Relaxed point defects in MgZnSn2As4 (I-4)

Each is one defect in a periodic cell, named by the atoms that it adds and removes. Nearby atoms may have rearranged, and its site needn't be the most stable one. Unless it was free, the lattice is the bulk crystal's, which may come from another functional.

One interstitial Sn atom (As24Mg6Sn13Zn6, charge +4), relaxed in r2SCAN:
49
Lattice="2.9823 -8.947 -5.948 2.9823 8.947 -5.948 8.947 -2.9823 5.948" pbc="T T T"
Zn 6.195 -2.982 -8.961
Sn 8.966 -0.019 -8.915
As 4.669 -4.606 -7.574
As 7.365 -1.498 -7.462
As 4.525 1.665 -7.458
Mg 8.931 -2.941 -6.013
Sn 5.912 0.044 -5.954
Mg 8.953 2.943 -5.961
Mg 3.051 -2.997 -5.767
Sn 6.075 -6.068 -5.725
As 13.301 -4.436 -4.457
As 10.244 -1.28 -4.529
As 4.395 4.526 -4.519
As 7.561 -4.431 -4.423
As 4.46 -1.417 -4.368
As 7.456 1.477 -4.437
As 4.376 -7.4 -4.313
Zn 8.783 -5.962 -3.005
Sn 11.824 -2.63 -3.026
Zn 8.869 0.087 -3.025
Sn 5.884 2.992 -3.026
Zn 8.928 5.942 -3.002
Zn 2.998 -5.892 -2.928
Sn 5.996 -2.96 -2.912
Zn 3.005 -0.081 -2.905
Sn 11.991 -5.961 -2.808
As 10.302 -4.378 -1.642
As 10.394 1.394 -1.62
As 7.408 4.576 -1.623
As 7.527 -7.408 -1.535
As 4.478 -4.549 -1.521
As 1.58 -1.477 -1.506
As 7.593 -1.406 -1.508
As 4.382 1.452 -1.513
As 10.34 -10.657 -1.443
Sn 8.909 2.991 -0.271
Mg 5.895 -0.058 -0.064
Sn 8.98 -8.925 -0.033
Sn 3.052 -3.003 -0.009
Mg 0.168 0.006 0
Mg 11.85 0.024 -0.015
Sn 8.835 -2.953 0.168
As 10.518 -7.533 1.526
As 10.625 -1.67 1.511
As 4.56 -1.544 1.547
As 7.352 -4.494 1.576
As 7.541 1.495 1.563
Sn 8.992 -5.975 2.968
Sn 9.006 -0.345 3.011

One interstitial Sn atom (As24Mg6Sn13Zn6, charge +2), loosely relaxed in r2SCAN:
49
Lattice="2.9823 -8.947 -5.948 2.9823 8.947 -5.948 8.947 -2.9823 5.948" pbc="T T T"
Zn 6.035 -2.897 -8.979
Zn 5.925 2.986 -8.915
As 7.412 -1.522 -7.479
As 4.517 1.576 -7.458
As 4.689 -4.193 -7.348
Sn 5.99 -5.895 -5.879
Mg 8.903 -2.917 -5.905
Sn 5.963 0.02 -5.947
Sn 11.869 0.045 -5.905
Mg 8.885 2.997 -5.942
Mg 3.007 -2.952 -5.835
As 13.523 -4.51 -4.463
As 4.374 -7.352 -4.429
As 7.561 -4.492 -4.359
As 4.431 -1.388 -4.369
As 10.361 -1.435 -4.379
As 7.516 1.441 -4.394
As 4.391 4.557 -4.44
Zn 8.926 -6.001 -2.994
Sn 5.948 -2.988 -2.959
Sn 11.995 -2.965 -3.015
Zn 2.916 -0.026 -3.009
Zn 8.946 0.02 -2.974
Sn 5.911 2.978 -3.022
Sn 5.919 -8.843 -2.934
Sn 11.929 2.968 -2.931
Zn 8.67 5.771 -2.841
As 10.545 -4.686 -1.66
As 4.261 1.52 -1.624
As 10.349 -10.447 -1.504
As 7.495 -7.329 -1.5
As 4.398 -4.549 -1.545
As 7.56 -1.472 -1.519
As 1.527 -1.399 -1.536
As 10.378 1.404 -1.526
As 7.356 4.43 -1.394
Sn 9.129 -3.165 -0.158
Mg 5.824 0.166 -0.215
Sn 2.95 -3 -0.059
Mg 11.908 -0.008 0.015
Sn 8.98 2.952 0.013
As 10.489 -7.497 1.548
As 7.398 -4.441 1.523
As 4.438 -1.494 1.525
As 10.462 -1.544 1.546
Sn 7.28 -1.515 1.557
As 7.412 1.515 1.555
Sn 9.132 0.193 3.187
Mg 8.955 -2.954 5.921

One interstitial Sn atom (As24Mg6Sn13Zn6, charge +3, atomic moments summing to 0.6 μB), relaxed in r2SCAN:
49
Lattice="2.9823 -8.947 -5.948 2.9823 8.947 -5.948 8.947 -2.9823 5.948" pbc="T T T"
Zn 6.12 -2.992 -8.939
Sn 8.962 -0.026 -8.897
As 7.372 -1.53 -7.456
As 4.544 1.656 -7.453
As 4.618 -4.555 -7.425
Mg 8.918 -2.971 -5.977
Sn 5.929 0.028 -5.955
Sn 6.101 -6.101 -5.783
Mg 3.015 -2.985 -5.802
As 13.382 -4.416 -4.513
As 10.263 -1.331 -4.491
As 7.478 1.482 -4.458
As 4.38 4.524 -4.487
As 7.574 -4.489 -4.397
As 4.455 -1.432 -4.39
As 4.402 -7.412 -4.33
Zn 8.859 -5.961 -2.959
Sn 11.851 -2.694 -2.986
Zn 8.879 0.083 -3.033
Sn 5.901 2.98 -3.029
Zn 8.919 5.947 -2.993
Sn 11.987 -5.956 -2.881
Zn 3.012 -5.909 -2.945
Sn 5.99 -2.977 -2.94
Zn 3.007 -0.072 -2.95
As 10.4 1.399 -1.626
As 7.405 4.58 -1.616
As 10.334 -10.623 -1.461
As 7.531 -7.406 -1.523
As 4.461 -4.54 -1.519
As 10.347 -4.407 -1.498
As 1.582 -1.463 -1.528
As 7.54 -1.377 -1.542
As 4.419 1.404 -1.545
Sn 8.916 2.996 -0.268
Mg 5.896 -0.068 -0.055
Sn 8.966 -8.935 -0.006
Mg 5.981 -5.977 -0.019
Sn 3.023 -2.997 -0.003
Mg 0.16 0.041 -0.042
Mg 11.862 0.022 -0.014
Sn 8.814 -2.898 0.119
As 10.516 -7.533 1.538
As 10.584 -1.627 1.521
As 4.546 -1.547 1.548
As 7.476 1.476 1.496
As 7.356 -4.456 1.564
Sn 8.985 -5.96 2.954
Sn 8.996 -0.265 3.036

One interstitial Sn atom (As24Mg6Sn13Zn6, charge +1, atomic moments summing to 0.6 μB), relaxed in r2SCAN:
49
Lattice="2.9823 -8.947 -5.948 2.9823 8.947 -5.948 8.947 -2.9823 5.948" pbc="T T T"
Zn 6.043 -2.888 -8.962
Zn 5.908 3.003 -8.904
As 7.422 -1.491 -7.477
As 4.491 1.58 -7.457
As 4.748 -4.058 -7.217
Sn 5.905 5.96 -5.961
Sn 5.992 -5.883 -5.875
Mg 8.895 -2.924 -5.907
Sn 5.944 0.024 -5.943
Sn 11.865 0.04 -5.935
Mg 8.881 3.013 -5.925
Mg 2.974 -2.895 -5.793
As 13.55 -4.506 -4.489
As 4.35 -7.327 -4.433
As 7.55 -4.488 -4.35
As 10.362 -1.433 -4.391
As 7.504 1.442 -4.388
As 4.354 4.521 -4.429
As 4.402 -1.34 -4.334
Zn 8.897 -6.054 -3.058
Sn 5.904 -8.833 -2.963
Sn 5.923 -2.984 -2.958
Sn 12.003 -2.979 -3.044
Zn 2.877 0.013 -2.978
Zn 8.93 0.001 -2.972
Sn 5.896 2.967 -2.998
Sn 11.903 2.956 -2.94
Zn 8.649 5.891 -2.84
As 10.599 -4.807 -1.795
As 4.283 1.484 -1.571
As 10.364 -10.417 -1.524
As 7.476 -7.319 -1.506
As 4.372 -4.538 -1.521
As 7.604 -1.543 -1.534
As 1.51 -1.422 -1.537
As 10.358 1.397 -1.515
As 7.364 4.46 -1.424
Sn 9.201 -3.31 -0.251
Mg 5.877 0.075 -0.186
Mg 11.841 -0.06 0.043
Sn 8.959 2.968 0.008
As 10.472 -7.498 1.54
As 7.403 -4.427 1.526
As 10.358 -1.613 1.532
As 4.442 -1.47 1.517
As 7.424 1.49 1.526
Sn 7.503 -1.555 1.568
Sn 9.232 0.317 3.238
Mg 8.953 -2.93 5.889

As in place of one Zn atom (As25Mg6Sn12Zn5, charge +3), relaxed in r2SCAN:
48
Lattice="2.9823 -8.947 -5.948 2.9823 8.947 -5.948 8.947 -2.9823 5.948" pbc="T T T"
Zn 5.958 -2.965 -8.935
As 5.969 2.98 -8.912
Sn 9.009 -0.038 -8.833
As 4.523 -4.39 -7.521
As 7.394 -1.574 -7.474
As 4.496 1.564 -7.455
Sn 5.984 -5.874 -5.985
Mg 3.072 -2.954 -5.985
Mg 8.953 -2.995 -5.955
Sn 11.939 -0.121 -5.984
Sn 6.047 0 -5.914
Mg 8.97 2.89 -5.91
Sn 5.88 5.981 -5.905
As 4.416 -7.416 -4.424
As 7.553 -4.542 -4.402
As 13.494 -4.547 -4.434
As 4.388 -1.388 -4.431
As 10.347 -1.444 -4.406
As 7.514 1.456 -4.355
As 4.389 4.522 -4.372
Sn 6.001 -2.934 -3.071
Zn 8.999 -5.982 -2.985
Sn 11.898 -3.038 -3.046
Zn 2.972 0.027 -2.984
Zn 8.92 -0.023 -2.97
Zn 8.929 5.933 -3.004
Sn 5.94 2.987 -2.922
Sn 11.869 3.007 -2.899
As 10.408 -10.534 -1.609
As 7.58 -7.375 -1.497
As 10.391 -4.554 -1.507
As 4.441 -4.53 -1.516
As 1.554 -1.398 -1.533
As 7.475 -1.432 -1.515
As 4.372 1.408 -1.503
As 10.341 1.402 -1.53
As 7.511 4.555 -1.533
Sn 8.945 -2.981 -0.02
Mg 5.95 0.018 -0.003
Mg 11.889 0.091 0.035
Sn 8.92 2.983 -0.009
Mg 11.849 5.939 -0.04
As 10.517 -7.503 1.521
As 7.391 -4.431 1.498
As 10.524 -1.566 1.495
As 4.542 -1.545 1.507
As 7.386 1.534 1.518
Sn 8.969 0.002 2.921

Mg in place of one As atom (As23Mg7Sn12Zn6, charge +1), relaxed in r2SCAN:
48
Lattice="2.9823 -8.947 -5.948 2.9823 8.947 -5.948 8.947 -2.9823 5.948" pbc="T T T"
Zn 5.978 -2.906 -9.007
Sn 8.773 -0.16 -8.942
Zn 5.569 3.235 -8.614
As 4.494 -4.336 -7.672
As 7.407 -1.737 -7.365
As 4.503 1.469 -7.407
Sn 5.514 -6.225 -6.203
Mg 3.313 -8.631 -5.858
Sn 6.024 -0.065 -5.922
Sn 11.934 -0.077 -5.895
Mg 9.069 2.896 -5.898
Mg 2.974 2.971 -5.912
Sn 6.004 5.972 -5.872
Mg 8.939 -3.157 -5.843
As 7.249 -4.74 -4.518
As 13.628 -4.351 -4.499
As 4.343 -1.444 -4.478
As 10.328 -1.482 -4.375
As 7.544 1.432 -4.407
As 4.428 4.524 -4.419
Mg 5.591 -6.335 -3.226
Sn 5.946 -2.937 -3.058
Zn 8.892 -6.022 -3.036
Sn 11.926 -3.026 -2.994
Zn 2.996 0.019 -3.033
Sn 5.988 2.989 -2.965
Zn 8.949 0.015 -2.95
As 7.526 -7.546 -1.566
As 10.316 -4.576 -1.59
As 4.393 1.444 -1.592
As 10.478 -10.491 -1.491
As 4.489 -4.572 -1.53
As 1.647 -1.381 -1.472
As 7.479 -1.421 -1.548
As 10.436 1.43 -1.532
As 7.542 4.56 -1.524
Mg 11.934 -5.981 -0.12
Mg 5.902 0.03 -0.051
Sn 8.943 -2.978 -0.034
Sn 9.054 3.056 -0.027
As 7.381 1.616 1.399
As 10.511 -7.463 1.502
As 7.413 -4.405 1.546
As 10.458 -1.536 1.525
As 4.607 -1.547 1.583
Sn 8.866 0.069 2.883
Sn 8.98 -5.895 3.028
Zn 6.032 -2.984 3.036

Mg in place of one As atom (As23Mg7Sn12Zn6, charge +3), loosely relaxed in r2SCAN:
48
Lattice="2.9823 -8.947 -5.948 2.9823 8.947 -5.948 8.947 -2.9823 5.948" pbc="T T T"
Zn 6 -3.037 -8.932
Sn 8.984 -0.222 -8.934
Zn 5.554 3.265 -8.682
As 4.45 -4.406 -7.585
As 7.374 -1.624 -7.455
As 4.504 1.5 -7.464
Sn 5.783 -6.092 -6.125
Mg 3.069 -8.911 -5.919
Mg 8.982 -3.041 -5.925
Sn 11.93 -0.059 -5.879
Sn 6.007 0.011 -5.93
Mg 8.988 2.945 -5.9
Sn 5.94 5.942 -5.884
As 7.361 -4.593 -4.502
As 4.356 -1.409 -4.498
As 13.549 -4.504 -4.384
As 10.327 -1.446 -4.381
As 7.547 1.436 -4.388
As 4.41 4.467 -4.402
Mg 5.681 -6.249 -3.183
Sn 5.942 -2.87 -3.051
Zn 8.947 -5.975 -3.047
Sn 11.904 -3.013 -2.99
Zn 2.98 0.011 -3.04
Sn 6.006 2.984 -2.95
Zn 8.964 0.03 -2.942
Zn 9.006 5.917 -2.886
As 7.518 -7.462 -1.588
As 10.322 -4.557 -1.582
As 4.45 -4.54 -1.576
As 7.511 -1.412 -1.557
As 4.401 1.396 -1.588
As 10.418 -10.49 -1.487
As 1.629 -1.397 -1.505
As 10.428 1.423 -1.521
As 7.54 4.536 -1.499
Mg 11.926 -5.935 -0.099
Mg 5.955 0.009 -0.061
Sn 8.924 -2.985 -0.032
Mg 11.915 -0.04 0.014
Sn 9.013 2.985 0.002
As 10.469 -7.402 1.474
As 7.376 -4.398 1.53
As 4.642 -1.617 1.51
As 10.464 -1.563 1.516
As 7.366 1.568 1.451
Sn 8.882 -0.003 2.888
Sn 8.925 -5.888 3.025

Mg in place of one As atom (As23Mg7Sn12Zn6, charge -1), relaxed in r2SCAN:
48
Lattice="2.9823 -8.947 -5.948 2.9823 8.947 -5.948 8.947 -2.9823 5.948" pbc="T T T"
Sn 8.797 -0.251 -9.093
Zn 5.796 2.731 -9.138
Zn 5.974 -2.916 -8.991
As 4.486 -4.338 -7.649
As 7.407 -1.719 -7.373
As 4.476 1.518 -7.41
Sn 5.619 -6.251 -6.284
Sn 5.981 -0.048 -5.954
Sn 11.867 -0.009 -5.906
Mg 2.988 3.015 -5.903
Mg 8.887 -3.175 -5.836
Mg 3.435 -8.22 -5.354
As 7.225 -4.769 -4.484
As 13.65 -4.312 -4.479
As 4.336 -1.453 -4.465
As 7.591 1.424 -4.475
As 10.328 -1.519 -4.377
As 4.472 4.576 -4.433
Mg 5.4 -6.446 -3.413
Zn 8.851 -6.041 -3
Sn 5.886 -2.998 -3.013
Zn 2.965 -0.005 -2.986
Zn 8.961 -0.001 -2.973
Sn 6.063 3.01 -3.037
Sn 11.929 -3.042 -2.941
As 4.494 1.455 -1.679
As 7.405 -7.532 -1.619
As 4.302 -4.606 -1.625
As 10.304 -4.606 -1.557
As 7.479 -1.443 -1.561
As 10.418 1.456 -1.519
As 7.558 4.579 -1.51
As 10.538 -10.483 -1.346
As 1.562 -1.22 -1.318
Mg 5.996 -5.946 -0.055
Mg 5.931 0.037 -0.054
Mg 11.892 -6.042 -0.05
Sn 8.937 -2.982 -0.014
Sn 3.084 -2.923 0.029
Sn 9.06 3.078 0.012
As 7.379 1.625 1.438
As 10.465 -1.519 1.527
As 10.447 -7.486 1.579
As 7.404 -4.423 1.551
As 4.72 -1.589 1.592
Sn 8.852 0.045 2.923
Sn 9.004 -5.85 3.079
Zn 6.126 -2.961 3.096

Mg in place of one As atom (As23Mg7Sn12Zn6, charge -3), relaxed in r2SCAN:
48
Lattice="2.9823 -8.947 -5.948 2.9823 8.947 -5.948 8.947 -2.9823 5.948" pbc="T T T"
Sn 8.632 -0.23 -9.234
Zn 5.861 2.707 -9.174
Zn 5.928 -2.944 -8.991
As 4.454 -4.367 -7.629
As 7.365 -1.704 -7.397
As 4.489 1.493 -7.435
Sn 5.665 -6.201 -6.194
Mg 3.01 3.043 -5.961
Mg 8.961 -3.049 -5.877
Sn 5.951 -0.065 -5.933
Mg 3.453 -8.165 -5.196
As 7.337 -4.628 -4.533
As 13.606 -4.348 -4.505
As 7.574 1.416 -4.471
As 4.465 4.598 -4.461
As 4.298 -1.458 -4.41
As 10.422 -1.466 -4.409
Mg 5.555 -6.336 -3.338
Zn 8.765 -6.059 -2.985
Sn 11.91 -3.067 -2.957
Sn 5.89 -3.009 -2.995
Zn 8.996 0.001 -2.989
Sn 6.037 3.023 -3.047
Zn 2.908 0.025 -2.938
As 7.308 -7.634 -1.68
As 4.488 1.47 -1.651
As 4.349 -4.659 -1.585
As 7.482 -1.423 -1.57
As 10.292 -4.641 -1.549
As 10.424 1.494 -1.544
As 7.562 4.555 -1.514
As 10.703 -10.698 -1.363
As 1.403 -1.004 -1.214
Sn 9.06 -8.959 -0.062
Mg 6.023 -6.016 -0.086
Sn 3.031 -2.838 -0.064
Mg 11.864 -6.078 0.01
Sn 8.932 -2.99 -0.037
Mg 5.888 -0.017 -0.016
Sn 9.005 3.014 0.041
As 7.397 -4.452 1.489
As 10.499 -1.509 1.457
As 7.328 1.559 1.497
As 4.649 -1.624 1.622
As 10.465 -7.483 1.682
Sn 8.863 -0.043 2.935
Sn 9.049 -5.758 3.099
Zn 6.146 -3.001 3.061

Mg in place of one As atom (As23Mg7Sn12Zn6, charge +2, atomic moments summing to 0.6 μB), loosely relaxed in r2SCAN:
48
Lattice="2.9823 -8.947 -5.948 2.9823 8.947 -5.948 8.947 -2.9823 5.948" pbc="T T T"
Zn 5.982 -2.971 -8.981
Sn 8.889 -0.204 -8.922
Zn 5.562 3.252 -8.638
As 4.461 -4.361 -7.64
As 7.387 -1.694 -7.401
As 4.505 1.479 -7.434
Sn 5.599 -6.186 -6.167
Mg 3.264 -8.701 -5.859
Mg 8.954 -3.119 -5.871
Sn 11.933 -0.077 -5.886
Sn 6.012 -0.034 -5.921
Mg 9.033 2.912 -5.89
Mg 2.971 2.956 -5.925
Sn 5.978 5.957 -5.878
As 7.277 -4.686 -4.519
As 13.608 -4.402 -4.458
As 4.344 -1.436 -4.487
As 10.325 -1.469 -4.378
As 7.538 1.432 -4.391
As 4.418 4.5 -4.413
Mg 5.625 -6.309 -3.206
Zn 8.91 -5.999 -3.051
Sn 5.94 -2.913 -3.052
Sn 11.92 -3.022 -2.996
Zn 2.99 0.011 -3.04
Sn 5.991 2.991 -2.954
Zn 8.956 0.022 -2.945
Zn 9.017 5.946 -2.903
As 7.53 -7.504 -1.573
As 10.313 -4.569 -1.597
As 7.491 -1.419 -1.554
As 4.387 1.424 -1.591
As 10.46 -10.493 -1.485
As 4.473 -4.565 -1.546
As 1.643 -1.385 -1.48
As 10.435 1.429 -1.53
As 7.544 4.556 -1.516
Mg 11.919 -5.96 -0.112
Mg 5.929 0.029 -0.064
Sn 8.936 -2.982 -0.036
Sn 9.045 3.032 -0.019
As 7.376 1.606 1.414
As 10.489 -7.438 1.492
As 7.4 -4.402 1.539
As 4.629 -1.574 1.544
As 10.459 -1.548 1.52
Sn 8.868 0.039 2.877
Sn 8.959 -5.886 3.031

Mg in place of one As atom (As23Mg7Sn12Zn6, charge -2, atomic moments summing to 0.5 μB), loosely relaxed in r2SCAN:
48
Lattice="2.9823 -8.947 -5.948 2.9823 8.947 -5.948 8.947 -2.9823 5.948" pbc="T T T"
Sn 8.667 -0.252 -9.208
Zn 5.862 2.714 -9.154
Zn 5.94 -2.926 -8.991
As 4.466 -4.352 -7.639
As 7.375 -1.705 -7.389
As 4.483 1.511 -7.435
Sn 5.634 -6.217 -6.227
Mg 8.927 -3.101 -5.874
Sn 5.964 -0.048 -5.95
Mg 2.997 3.022 -5.931
Mg 3.485 -8.222 -5.278
As 7.283 -4.674 -4.523
As 13.621 -4.331 -4.498
As 7.583 1.418 -4.471
As 10.369 -1.497 -4.394
As 4.316 -1.449 -4.444
As 4.463 4.586 -4.441
Mg 5.521 -6.362 -3.35
Zn 8.787 -6.046 -2.996
Sn 11.916 -3.057 -2.952
Sn 5.887 -2.989 -3.006
Zn 2.947 0.009 -2.956
Zn 8.98 -0.003 -2.977
Sn 6.049 3.014 -3.04
As 7.326 -7.593 -1.673
As 4.487 1.472 -1.657
As 4.314 -4.619 -1.608
As 10.291 -4.625 -1.556
As 7.477 -1.428 -1.559
As 10.421 1.469 -1.53
As 7.564 4.565 -1.517
As 10.607 -10.58 -1.341
As 1.518 -1.139 -1.258
Mg 6.002 -5.979 -0.072
Sn 8.953 -8.955 -0.008
Mg 11.879 -6.052 -0.027
Sn 8.935 -2.986 -0.025
Sn 3.076 -2.887 0.011
Mg 5.904 0.013 -0.031
Sn 9.027 3.039 0.027
As 7.411 -4.449 1.522
As 10.479 -1.517 1.502
As 7.347 1.593 1.475
As 10.467 -7.496 1.616
As 4.693 -1.599 1.625
Sn 8.851 0.001 2.936
Sn 9.042 -5.823 3.09
Zn 6.151 -2.991 3.082

Zn in place of one As atom (As23Mg6Sn12Zn7, charge +1), loosely relaxed in r2SCAN:
48
Lattice="2.9823 -8.947 -5.948 2.9823 8.947 -5.948 8.947 -2.9823 5.948" pbc="T T T"
Zn 6.025 -2.92 -9.007
Sn 8.895 -0.115 -8.755
Zn 5.692 3.169 -8.697
As 4.49 -4.287 -7.651
As 4.547 1.463 -7.451
As 7.413 -1.72 -7.354
Sn 5.744 -5.944 -6.125
Mg 3 2.973 -5.957
Sn 6.01 -0.069 -5.898
Sn 11.93 -0.056 -5.907
Mg 8.953 -3.145 -5.838
As 13.565 -4.434 -4.459
As 7.386 -4.684 -4.432
As 4.37 -1.454 -4.423
As 10.35 -1.479 -4.386
As 7.543 1.433 -4.408
As 4.43 4.521 -4.442
Zn 4.645 -7.193 -4.108
Zn 8.912 -6.024 -3.006
Sn 5.961 -3 -3.021
Sn 11.912 -3.023 -2.981
Zn 2.999 0.041 -3.025
Zn 8.933 -0.006 -2.965
Sn 5.978 2.99 -2.974
As 10.418 -10.443 -1.573
As 10.323 -4.564 -1.563
As 10.427 1.413 -1.559
As 4.377 1.461 -1.561
As 7.554 -7.468 -1.505
As 4.465 -4.58 -1.535
As 1.634 -1.412 -1.532
As 7.462 -1.415 -1.543
As 7.541 4.564 -1.542
Mg 11.931 -5.944 -0.072
Mg 6.018 -6.02 -0.004
Sn 3.026 -2.99 0.024
Sn 8.926 -2.965 -0.031
Mg 5.914 0.046 -0.029
Sn 9.023 3.02 -0.049
As 7.394 1.605 1.432
As 10.529 -7.494 1.491
As 7.385 -4.406 1.521
As 10.492 -1.536 1.497
As 4.547 -1.505 1.559
Sn 8.925 0.066 2.875
Sn 8.963 -5.922 2.982
Zn 5.99 -2.966 2.981
Mg 8.97 -2.935 5.822

Zn in place of one As atom (As23Mg6Sn12Zn7, charge +3), loosely relaxed in r2SCAN:
48
Lattice="2.9823 -8.947 -5.948 2.9823 8.947 -5.948 8.947 -2.9823 5.948" pbc="T T T"
Zn 6.031 -3.027 -8.968
Sn 9.032 -0.18 -8.789
Zn 5.643 3.235 -8.725
As 4.44 -4.347 -7.597
As 4.551 1.486 -7.5
As 7.376 -1.64 -7.434
Sn 5.946 -5.846 -6.134
Mg 8.972 2.938 -5.957
Mg 8.989 -3.058 -5.903
Sn 5.997 -0.017 -5.904
Sn 11.935 -0.037 -5.919
Sn 5.971 5.921 -5.934
As 7.436 -4.585 -4.415
As 13.518 -4.528 -4.385
As 4.369 -1.421 -4.435
As 10.365 -1.446 -4.405
As 7.551 1.428 -4.4
As 4.42 4.47 -4.428
Zn 4.608 -7.085 -4.019
Zn 8.961 -6.011 -3.019
Sn 11.9 -3.017 -2.983
Sn 5.939 -2.947 -3.006
Zn 2.965 0.024 -3.019
Zn 8.967 -0.002 -2.968
Sn 6.008 2.978 -2.969
Zn 8.976 5.942 -2.935
As 7.537 -7.416 -1.552
As 4.451 -4.589 -1.566
As 10.318 -4.547 -1.571
As 7.486 -1.402 -1.563
As 4.375 1.427 -1.566
As 10.425 1.412 -1.55
As 10.405 -10.481 -1.532
As 1.615 -1.411 -1.518
As 7.536 4.541 -1.52
Mg 11.925 -5.899 -0.066
Mg 11.906 5.909 -0.058
Sn 8.905 -2.971 -0.037
Mg 5.95 0.03 -0.047
Mg 11.939 -0.032 -0.024
Sn 8.999 2.965 -0.023
As 10.491 -7.427 1.466
As 7.359 -4.404 1.511
As 4.577 -1.557 1.505
As 10.492 -1.566 1.487
As 7.383 1.561 1.466
Sn 8.923 -0.015 2.881
Sn 8.927 -5.901 2.999

Zn in place of one As atom (As23Mg6Sn12Zn7, charge -1), relaxed in r2SCAN:
48
Lattice="2.9823 -8.947 -5.948 2.9823 8.947 -5.948 8.947 -2.9823 5.948" pbc="T T T"
Zn 6.022 -2.947 -8.942
Zn 5.663 2.859 -8.947
As 4.574 -4.37 -7.551
As 7.47 -1.626 -7.443
As 4.437 1.487 -7.347
Sn 5.855 -6.129 -6.059
Mg 3.013 -3.036 -5.968
Mg 8.935 -3.068 -5.889
Sn 6.016 -0.063 -5.946
Sn 11.927 0.023 -5.899
Mg 2.955 3.018 -5.893
As 7.446 -4.646 -4.461
As 7.598 1.423 -4.464
As 13.549 -4.466 -4.427
As 4.412 -1.471 -4.429
As 10.384 -1.482 -4.39
As 4.454 4.548 -4.432
Zn 4.415 -7.216 -4.189
Sn 5.939 -8.938 -3.014
Zn 8.902 -5.992 -2.981
Sn 5.955 -3.059 -3.011
Zn 3.03 0.003 -2.99
Zn 8.977 -0.008 -2.977
Sn 6.044 2.985 -3.03
Sn 11.924 -3.032 -2.935
As 10.373 -10.436 -1.556
As 4.343 -4.62 -1.618
As 7.506 -1.455 -1.567
As 4.502 1.443 -1.619
As 7.532 -7.447 -1.527
As 10.362 -4.601 -1.521
As 10.412 1.458 -1.531
As 7.541 4.574 -1.544
As 1.565 -1.31 -1.444
Mg 5.981 -5.964 -0.085
Sn 3.035 -2.975 -0.018
Sn 8.956 -2.98 -0.015
Mg 5.974 0.002 -0.045
Sn 8.982 3.026 -0.01
Mg 11.883 -11.723 0.054
As 7.357 -4.395 1.5
As 4.575 -1.53 1.516
As 10.493 -1.54 1.544
As 7.385 1.582 1.484
As 10.467 -7.44 1.587
Zn 5.969 -2.948 2.946
Sn 8.946 0.064 2.945
Sn 8.936 -5.849 3.008

Zn in place of one As atom (As23Mg6Sn12Zn7, charge -3), loosely relaxed in r2SCAN:
48
Lattice="2.9823 -8.947 -5.948 2.9823 8.947 -5.948 8.947 -2.9823 5.948" pbc="T T T"
Zn 5.431 2.541 -9.243
Zn 6.013 -2.918 -8.984
As 4.6 -4.322 -7.528
As 7.424 -1.561 -7.45
As 4.363 1.473 -7.325
Sn 5.958 -5.965 -5.957
Mg 9.062 -2.909 -5.999
Mg 3.034 -3.031 -5.893
Sn 5.967 -0.051 -5.904
Mg 2.963 3.076 -5.843
Mg 3.158 -8.51 -5.523
As 7.71 -4.515 -4.554
As 7.551 1.473 -4.451
As 4.503 4.634 -4.473
As 13.525 -4.417 -4.438
As 10.41 -1.41 -4.371
As 4.428 -1.483 -4.323
Zn 4.632 -6.891 -3.995
Sn 6.025 -3.187 -3.054
Sn 5.904 -8.871 -3.02
Zn 8.898 -6.008 -2.968
Zn 8.919 0.014 -2.955
Sn 5.979 3.03 -3.013
Sn 11.867 -3.061 -2.915
Zn 2.963 -0.019 -2.865
As 4.467 -5.08 -2.096
As 7.587 4.569 -1.567
As 7.52 -7.438 -1.496
As 10.345 -4.625 -1.465
As 7.462 -1.476 -1.547
As 4.482 1.468 -1.545
As 10.39 1.462 -1.509
As 10.512 -10.503 -1.405
As 1.503 -1.248 -1.275
Sn 3.282 -3.034 -0.164
Mg 5.943 -5.937 -0.133
Sn 8.996 -8.88 0.033
Sn 8.943 -2.97 0.016
Mg 5.931 -0.035 0.045
Sn 8.964 3.022 0.029
As 7.321 -4.383 1.505
As 7.407 1.535 1.542
As 10.436 -7.404 1.638
As 10.52 -1.539 1.567
As 4.543 -1.498 1.658
Zn 6.061 -2.859 3.004
Sn 8.976 0.029 3.025
Sn 8.937 -5.776 3.089

Zn in place of one As atom (As23Mg6Sn12Zn7, charge +2, atomic moments summing to 0.6 μB), relaxed in r2SCAN:
48
Lattice="2.9823 -8.947 -5.948 2.9823 8.947 -5.948 8.947 -2.9823 5.948" pbc="T T T"
Zn 6.034 -2.981 -8.989
Sn 8.96 -0.152 -8.77
Zn 5.688 3.182 -8.713
As 4.458 -4.305 -7.63
As 4.549 1.473 -7.471
As 7.391 -1.687 -7.386
Sn 5.836 -5.889 -6.124
Mg 2.997 2.964 -5.964
Mg 8.979 -3.099 -5.867
Sn 5.999 -0.047 -5.897
Sn 11.936 -0.044 -5.912
Mg 8.988 2.929 -5.948
Sn 5.998 5.941 -5.93
As 7.413 -4.628 -4.427
As 13.539 -4.482 -4.418
As 10.356 -1.454 -4.394
As 4.363 -1.439 -4.424
As 7.54 1.431 -4.401
As 4.429 4.498 -4.441
Zn 4.661 -7.159 -4.086
Zn 8.934 -6.02 -3.013
Sn 5.95 -2.975 -3.012
Sn 11.905 -3.016 -2.981
Zn 2.978 0.037 -3.023
Zn 8.947 0 -2.963
Sn 5.988 2.987 -2.97
As 10.41 -10.46 -1.555
As 10.316 -4.553 -1.571
As 7.47 -1.405 -1.552
As 10.425 1.414 -1.553
As 4.369 1.451 -1.563
As 7.545 -7.442 -1.526
As 4.463 -4.588 -1.547
As 1.628 -1.411 -1.524
As 7.539 4.555 -1.534
Mg 11.919 -5.921 -0.067
Sn 8.913 -2.966 -0.036
Mg 5.925 0.042 -0.041
Sn 9.01 2.996 -0.036
As 7.385 1.585 1.444
As 10.518 -7.468 1.485
As 7.378 -4.409 1.518
As 4.564 -1.53 1.536
As 10.487 -1.546 1.49
Sn 8.922 0.032 2.877
Sn 8.951 -5.915 2.993
Zn 5.996 -2.989 2.993
Mg 8.933 -3 5.845
